Relaxed structures from a DFT study of Mo (Im-3m); in shear on (123) along [11-1]

They can include metastable forms, forms that only their symmetry keeps from distorting, and reference structures, such as a clean host or a free molecule. Many lattices were held, and may come from another functional.

The crystal (Mo), relaxed in r2SCAN with its shear strain held at 1.4% and its other strains free:
{"group": "P-1", "cell": {"a": 2.719, "b": 2.724, "c": 2.729, "alpha": 109.24, "beta": 109.02, "gamma": 109.67}, "sites": [["Mo", "1a", 0, 0, 0]]}

The crystal (Mo), relaxed in r2SCAN with its shear strain held at 3.5% and its other strains free:
{"group": "P-1", "cell": {"a": 2.705, "b": 2.717, "c": 2.726, "alpha": 108.88, "beta": 108.31, "gamma": 109.96}, "sites": [["Mo", "1a", 0, 0, 0]]}

The crystal (Mo), relaxed in r2SCAN with its shear strain held at 7% and its other strains free:
{"group": "P-1", "cell": {"a": 2.685, "b": 2.707, "c": 2.718, "alpha": 108.23, "beta": 107.07, "gamma": 110.41}, "sites": [["Mo", "1a", 0, 0, 0]]}

The crystal (Mo), relaxed in r2SCAN with its shear strain held at 10.5% and its other strains free:
{"group": "P-1", "cell": {"a": 2.671, "b": 2.698, "c": 2.706, "alpha": 107.54, "beta": 105.75, "gamma": 110.84}, "sites": [["Mo", "1a", 0, 0, 0]]}

The crystal (Mo), relaxed in r2SCAN with its shear strain held at 14% and its other strains free:
{"group": "P-1", "cell": {"a": 2.66, "b": 2.691, "c": 2.693, "alpha": 106.83, "beta": 111.29, "gamma": 104.39}, "sites": [["Mo", "1a", 0, 0, 0]]}

The crystal (Mo), relaxed in r2SCAN with its shear strain held at 17.5% and its other strains free:
{"group": "P-1", "cell": {"a": 2.653, "b": 2.678, "c": 2.687, "alpha": 106.15, "beta": 111.68, "gamma": 102.99}, "sites": [["Mo", "1a", 0, 0, 0]]}

The crystal (Mo), relaxed in r2SCAN with its shear strain held at 21% and its other strains free:
{"group": "P-1", "cell": {"a": 2.65, "b": 2.668, "c": 2.681, "alpha": 105.63, "beta": 112.07, "gamma": 101.5}, "sites": [["Mo", "1a", 0, 0, 0]]}

The crystal (Mo), relaxed in r2SCAN with its shear strain held at 28% and its other strains free:
{"group": "P-1", "cell": {"a": 2.649, "b": 2.65, "c": 2.693, "alpha": 106.42, "beta": 113.29, "gamma": 96.95}, "sites": [["Mo", "1a", 0, 0, 0]]}

The crystal (Mo), relaxed in r2SCAN with its shear strain held at 26.25% and its other strains free:
{"group": "P-1", "cell": {"a": 2.649, "b": 2.654, "c": 2.686, "alpha": 105.81, "beta": 112.95, "gamma": 98.42}, "sites": [["Mo", "1a", 0, 0, 0]]}

The crystal (Mo), relaxed in r2SCAN with its shear strain held at 24.5% and its other strains free:
{"group": "P-1", "cell": {"a": 2.649, "b": 2.659, "c": 2.682, "alpha": 105.59, "beta": 112.63, "gamma": 99.58}, "sites": [["Mo", "1a", 0, 0, 0]]}

The crystal (Mo), relaxed in PBEsol with its shear strain held at 1.4% and its other strains free:
{"group": "P-1", "cell": {"a": 2.701, "b": 2.706, "c": 2.711, "alpha": 109.24, "beta": 109.02, "gamma": 109.69}, "sites": [["Mo", "1a", 0, 0, 0]]}

The crystal (Mo), relaxed in PBEsol with its shear strain held at 3.5% and its other strains free:
{"group": "P-1", "cell": {"a": 2.687, "b": 2.699, "c": 2.71, "alpha": 108.89, "beta": 108.33, "gamma": 109.99}, "sites": [["Mo", "1a", 0, 0, 0]]}

The crystal (Mo), relaxed in PBEsol with its shear strain held at 7% and its other strains free:
{"group": "P-1", "cell": {"a": 2.668, "b": 2.689, "c": 2.702, "alpha": 108.26, "beta": 107.07, "gamma": 110.47}, "sites": [["Mo", "1a", 0, 0, 0]]}

The crystal (Mo), relaxed in PBEsol with its shear strain held at 10.5% and its other strains free:
{"group": "P-1", "cell": {"a": 2.654, "b": 2.682, "c": 2.689, "alpha": 107.57, "beta": 105.74, "gamma": 110.97}, "sites": [["Mo", "1a", 0, 0, 0]]}

The crystal (Mo), relaxed in PBEsol with its shear strain held at 14% and its other strains free:
{"group": "P-1", "cell": {"a": 2.644, "b": 2.676, "c": 2.676, "alpha": 106.86, "beta": 104.38, "gamma": 111.44}, "sites": [["Mo", "1a", 0, 0, 0]]}

The crystal (Mo), relaxed in PBEsol with its shear strain held at 17.5% and its other strains free:
{"group": "P-1", "cell": {"a": 2.639, "b": 2.662, "c": 2.67, "alpha": 106.21, "beta": 111.92, "gamma": 102.94}, "sites": [["Mo", "1a", 0, 0, 0]]}

The crystal (Mo), relaxed in PBEsol with its shear strain held at 21% and its other strains free:
{"group": "P-1", "cell": {"a": 2.635, "b": 2.652, "c": 2.667, "alpha": 105.76, "beta": 112.4, "gamma": 101.37}, "sites": [["Mo", "1a", 0, 0, 0]]}

The crystal (Mo), relaxed in PBEsol with its shear strain held at 28% and its other strains free:
{"group": "P-1", "cell": {"a": 2.632, "b": 2.641, "c": 2.676, "alpha": 113.73, "beta": 106.67, "gamma": 96.72}, "sites": [["Mo", "1a", 0, 0, 0]]}

The crystal (Mo), relaxed in PBEsol with its shear strain held at 26.25% and its other strains free:
{"group": "P-1", "cell": {"a": 2.637, "b": 2.638, "c": 2.669, "alpha": 113.3, "beta": 105.96, "gamma": 98.28}, "sites": [["Mo", "1a", 0, 0, 0]]}

The crystal (Mo), relaxed in PBEsol with its shear strain held at 24.5% and its other strains free:
{"group": "P-1", "cell": {"a": 2.636, "b": 2.641, "c": 2.666, "alpha": 105.7, "beta": 112.96, "gamma": 99.47}, "sites": [["Mo", "1a", 0, 0, 0]]}

The crystal (Mo), relaxed in RPBE with its shear strain held at 1.4% and its other strains free:
{"group": "P-1", "cell": {"a": 2.74, "b": 2.745, "c": 2.75, "alpha": 109.24, "beta": 109.02, "gamma": 109.68}, "sites": [["Mo", "1a", 0, 0, 0]]}

The crystal (Mo), relaxed in RPBE with its shear strain held at 3.5% and its other strains free:
{"group": "P-1", "cell": {"a": 2.726, "b": 2.738, "c": 2.748, "alpha": 108.89, "beta": 108.32, "gamma": 109.99}, "sites": [["Mo", "1a", 0, 0, 0]]}

The crystal (Mo), relaxed in RPBE with its shear strain held at 7% and its other strains free:
{"group": "P-1", "cell": {"a": 2.707, "b": 2.728, "c": 2.74, "alpha": 108.25, "beta": 107.07, "gamma": 110.47}, "sites": [["Mo", "1a", 0, 0, 0]]}

The crystal (Mo), relaxed in RPBE with its shear strain held at 10.5% and its other strains free:
{"group": "P-1", "cell": {"a": 2.692, "b": 2.72, "c": 2.728, "alpha": 107.57, "beta": 105.74, "gamma": 110.94}, "sites": [["Mo", "1a", 0, 0, 0]]}

The crystal (Mo), relaxed in RPBE with its shear strain held at 14% and its other strains free:
{"group": "P-1", "cell": {"a": 2.683, "b": 2.714, "c": 2.715, "alpha": 106.86, "beta": 104.38, "gamma": 111.42}, "sites": [["Mo", "1a", 0, 0, 0]]}

The crystal (Mo), relaxed in RPBE with its shear strain held at 17.5% and its other strains free:
{"group": "P-1", "cell": {"a": 2.677, "b": 2.701, "c": 2.709, "alpha": 106.2, "beta": 111.9, "gamma": 102.95}, "sites": [["Mo", "1a", 0, 0, 0]]}

The crystal (Mo), relaxed in RPBE with its shear strain held at 21% and its other strains free:
{"group": "P-1", "cell": {"a": 2.674, "b": 2.692, "c": 2.705, "alpha": 105.76, "beta": 112.35, "gamma": 101.39}, "sites": [["Mo", "1a", 0, 0, 0]]}

The crystal (Mo), relaxed in RPBE with its shear strain held at 28% and its other strains free:
{"group": "P-1", "cell": {"a": 2.673, "b": 2.678, "c": 2.716, "alpha": 113.67, "beta": 106.68, "gamma": 96.76}, "sites": [["Mo", "1a", 0, 0, 0]]}

The crystal (Mo), relaxed in RPBE with its shear strain held at 26.25% and its other strains free:
{"group": "P-1", "cell": {"a": 2.676, "b": 2.678, "c": 2.708, "alpha": 105.98, "beta": 113.25, "gamma": 98.3}, "sites": [["Mo", "1a", 0, 0, 0]]}

The crystal (Mo), relaxed in RPBE with its shear strain held at 24.5% and its other strains free:
{"group": "P-1", "cell": {"a": 2.674, "b": 2.682, "c": 2.705, "alpha": 105.73, "beta": 112.92, "gamma": 99.48}, "sites": [["Mo", "1a", 0, 0, 0]]}
